Relaxed structures: Cmc21 SrBi2Ta2O9(100) on Amm2 BaTiO3(100)

1 cell of SrBi2Ta2O9(100) on 2 of BaTiO3(100), with [001] along [010]; the film is strained by +2.7% and +2.7% in the plane and −1.6% along its normal. The learned potential PET-MAD placed the film on the substrate, for up to three pairs of terminations. DFT then relaxed up to 6 Å on each side of the interface, with the rest of the substrate held and the rest of the film rigid, and the same atoms of each slab alone.

The interface (10 Ba, 8 Bi, 66 O, 4 Sr, 8 Ta and 10 Ti atoms), relaxed in r2SCAN+rVV10:
106
Lattice="-4.0028 4.0134 0 -4.024 -4.0134 0 0 0 57.6" pbc="T T F"
O -5.97 -1.949 6.813
O -1.956 -1.949 6.813
Ba -8.022 -0.003 6.86
Ba -4.009 -0.003 6.86
O -3.953 -1.967 8.719
O -5.979 0.068 8.719
O -1.966 0.068 8.719
Ti -6.043 1.973 8.705
O -3.942 2.046 8.719
Ti -2.029 1.973 8.705
O -5.971 -1.951 10.748
O -1.958 -1.951 10.748
Ba -8.021 0.003 10.756
Ba -4.007 0.003 10.756
O -3.937 -1.958 12.717
Ti -2.053 -2.048 12.717
O -5.971 0.081 12.717
O -1.958 0.081 12.717
Ti -2.043 1.965 12.717
O -3.927 2.055 12.717
Ba -4.019 -4.008 14.703
O -5.97 -1.952 14.703
O -1.957 -1.952 14.703
Ba -4.008 0.005 14.703
O -3.937 -1.958 16.689
Ti -2.053 -2.048 16.689
O -5.971 0.081 16.689
O -1.958 0.081 16.689
Ti -2.043 1.965 16.689
O -3.927 2.055 16.689
Ba -4.019 -4.008 18.675
O -5.97 -1.952 18.675
O -1.957 -1.952 18.675
Ba -4.008 0.005 18.675
O -3.924 -1.954 20.668
Ti -2.062 -2.048 20.651
O -5.974 0.096 20.672
O -1.945 0.083 20.65
Ti -2.059 1.951 20.673
O -3.923 2.058 20.657
O -5.995 -1.994 22.633
Ba -4.022 0.017 22.609
Ba -4.01 -3.983 22.686
O -1.946 -1.931 22.664
O -5.79 -0.006 24.539
O -3.894 -1.996 24.607
Ti -2.092 -1.876 24.615
O -1.99 0.021 24.717
O -3.955 2.013 24.698
Ti -2.128 2.007 24.66
Bi -4.545 0.064 26.41
O -5.806 -1.71 26.47
O -6.072 1.551 26.591
Bi -4.059 -3.321 27.151
O -3.968 -1.653 28.477
O -3.623 3.159 28.566
O -3.816 0.706 30.301
Ta -3.699 -1.385 30.365
O -1.783 -1.263 30.423
Ta -3.69 2.641 30.357
O -5.794 -1.357 30.702
O -3.729 -3.278 30.765
O -3.67 -1.08 32.384
Sr -5.685 0.633 32.384
Sr -1.693 0.618 32.384
O -3.973 2.608 32.383
O -3.704 -3.283 34.075
O -5.802 -1.368 34.076
Ta -3.701 -1.378 34.428
O -1.772 -1.205 34.425
O -3.857 0.717 34.429
Ta -3.692 2.639 34.429
O -4.082 -1.458 36.263
O -3.601 3.017 36.265
Bi -5.529 0.161 37.25
Bi -1.266 0.425 37.266
O -1.524 -1.423 38.44
O -3.658 0.425 38.436
O -3.534 -3.439 38.516
O -5.674 -1.574 38.514
Bi -3.28 -1.586 39.691
Bi -3.522 2.168 39.699
O -2.067 0.544 40.679
O -5.616 1.009 40.679
O -3.785 -3.21 42.518
O -5.873 -1.291 42.518
Ta -5.704 0.629 42.516
Ta -1.689 0.627 42.514
O -1.689 -1.276 42.871
O -3.79 0.638 42.864
Sr -3.705 -1.388 44.56
O -5.984 0.602 44.559
O -1.658 0.927 44.56
Sr -3.673 2.64 44.56
O -1.708 -1.277 46.171
O -3.788 0.651 46.171
O -3.788 -3.258 46.626
O -5.825 -1.287 46.632
Ta -1.706 0.628 46.585
Ta -5.697 0.652 46.587
O -2.181 0.336 48.39
O -5.399 1.126 48.391
Bi -3.217 -1.116 49.647
Bi -3.944 2.16 49.646
O -1.518 -1.176 50.769
O -3.886 0.464 50.771

The strained slab of Cmc21 SrBi2Ta2O9(100) alone (8 Bi, 36 O, 4 Sr and 8 Ta atoms), relaxed in r2SCAN+rVV10:
56
Lattice="-4.0028 4.0134 0 -4.024 -4.0134 0 0 0 38.4" pbc="T T F"
O -3.575 -3.201 6.903
O -5.902 -1.517 6.905
Bi -5.986 0.175 8.021
Bi -1.242 0.902 8.021
O -4.216 -1.669 9.284
O -3.409 3.146 9.285
O -1.791 -1.243 11.042
O -3.839 0.717 11.037
Ta -3.736 -1.374 11.085
Ta -3.704 2.66 11.085
O -3.735 -3.281 11.503
O -5.819 -1.357 11.499
O -3.688 -1.077 13.113
Sr -5.702 0.636 13.113
Sr -1.711 0.621 13.113
O -3.99 2.611 13.112
O -3.721 -3.28 14.803
O -5.819 -1.365 14.805
Ta -3.719 -1.375 15.156
O -1.79 -1.203 15.153
O -3.875 0.719 15.158
Ta -3.71 2.641 15.158
O -4.099 -1.456 16.992
O -3.619 3.019 16.994
Bi -5.547 0.164 17.979
Bi -1.284 0.427 17.995
O -3.552 -3.437 19.245
O -5.692 -1.572 19.243
O -1.542 -1.421 19.169
O -3.675 0.428 19.165
Bi -3.298 -1.584 20.42
Bi -3.539 2.17 20.427
O -2.085 0.546 21.408
O -5.634 1.012 21.408
O -3.803 -3.208 23.247
O -5.891 -1.288 23.247
Ta -5.722 0.632 23.245
Ta -1.707 0.63 23.243
O -1.707 -1.274 23.6
O -3.808 0.64 23.593
Sr -3.723 -1.386 25.289
O -6.002 0.604 25.288
O -1.676 0.929 25.289
Sr -3.69 2.642 25.289
O -1.726 -1.274 26.9
O -3.806 0.654 26.9
Ta -1.724 0.631 27.314
Ta -5.714 0.654 27.316
O -3.806 -3.256 27.355
O -5.843 -1.285 27.361
O -2.198 0.338 29.119
O -5.416 1.128 29.12
Bi -3.235 -1.114 30.376
Bi -3.962 2.163 30.374
O -1.536 -1.173 31.498
O -3.904 0.466 31.5

The interface (10 Ba, 8 Bi, 66 O, 4 Sr, 8 Ta and 10 Ti atoms), relaxed in r2SCAN+rVV10:
106
Lattice="-4.0028 4.0134 0 -4.024 -4.0134 0 0 0 57.6" pbc="T T F"
O -3.867 -1.916 6.641
O -5.926 0.146 6.643
O -1.912 0.146 6.643
O -3.857 2.097 6.641
Ti -6.071 1.95 6.762
Ti -2.057 1.95 6.762
O -5.963 -1.945 8.641
Ba -8.018 0.006 8.559
Ba -4.005 0.006 8.559
O -5.952 2.068 8.641
Ti -2.073 -2.066 10.644
O -3.916 -1.949 10.628
O -5.96 0.1 10.628
O -1.947 0.1 10.628
Ti -2.062 1.947 10.644
O -3.906 2.064 10.628
Ba -4.019 -4.008 12.609
O -5.97 -1.952 12.609
O -1.957 -1.952 12.609
Ba -4.008 0.005 12.609
O -3.937 -1.958 14.595
Ti -2.053 -2.048 14.595
O -5.971 0.081 14.595
O -1.958 0.081 14.595
Ti -2.043 1.965 14.595
O -3.927 2.055 14.595
Ba -4.019 -4.008 16.58
O -5.97 -1.952 16.58
O -1.957 -1.952 16.58
Ba -4.008 0.005 16.58
O -3.937 -1.958 18.566
Ti -2.053 -2.048 18.566
O -5.971 0.081 18.566
O -1.958 0.081 18.566
Ti -2.043 1.965 18.566
O -3.927 2.055 18.566
O -5.974 -1.958 20.512
Ba -4.001 0.013 20.549
O -1.954 -1.946 20.575
Ba -0.001 0 20.556
Ti -2.056 -2.05 22.468
O -3.915 -1.96 22.521
O -5.98 0.104 22.511
O -1.963 0.037 22.621
Ti -2.021 1.988 22.625
O -3.972 2.052 22.617
O -5.87 -1.848 24.388
Ba -3.977 0.053 24.517
Ba -4.029 3.985 24.557
O -6.144 1.841 24.844
O -2.089 0.067 26.455
O -3.909 2.058 26.554
Bi -5.914 2.084 26.993
Bi -2.528 1.363 28.019
O -4.071 0.06 28.721
O -0.876 -0.437 28.791
O -6.459 -0.202 30.54
O -4.517 -2.231 30.578
Ta -4.394 -0.308 30.586
Ta -0.392 -0.318 30.568
O -4.384 1.776 30.935
O -2.478 -0.287 30.993
Sr -2.388 -2.333 32.614
O -4.667 -0.343 32.613
O -0.341 -0.018 32.614
Sr -2.356 1.695 32.614
O -2.473 -0.306 34.306
O -4.377 1.793 34.305
O -4.552 -2.234 34.659
Ta -4.387 -0.312 34.659
Ta -0.372 -0.316 34.658
O -6.47 -0.143 34.655
O -0.753 -0.396 36.493
O -4.296 0.066 36.495
Bi -2.2 1.223 37.48
Bi -5.964 1.487 37.496
O -4.352 -2.526 38.666
O -2.345 -0.512 38.744
O -6.222 -0.361 38.67
O -4.208 1.636 38.746
Bi -4.216 -0.783 39.929
Bi -3.954 3.489 39.921
O -2.762 -2.408 40.91
O -2.287 2.071 40.909
Ta -2.384 -2.324 42.744
O -2.544 -0.229 42.748
Ta -2.375 1.691 42.746
O -4.459 1.865 42.748
O -4.485 -2.314 43.094
O -6.387 -0.214 43.101
O -2.353 -2.024 44.79
Sr -4.367 -0.311 44.79
Sr -0.376 -0.326 44.79
O -2.655 1.664 44.789
O -4.483 -2.3 46.401
O -6.406 -0.215 46.401
Ta -2.401 -2.323 46.815
Ta -2.368 1.714 46.817
O -2.496 -0.225 46.862
O -4.462 1.817 46.856
O -2.876 -2.616 48.62
O -6.093 -1.825 48.621
Bi -4.639 -0.791 49.876
Bi -7.915 -0.054 49.877
O -4.581 -2.487 51.001
O -6.216 -0.114 50.999
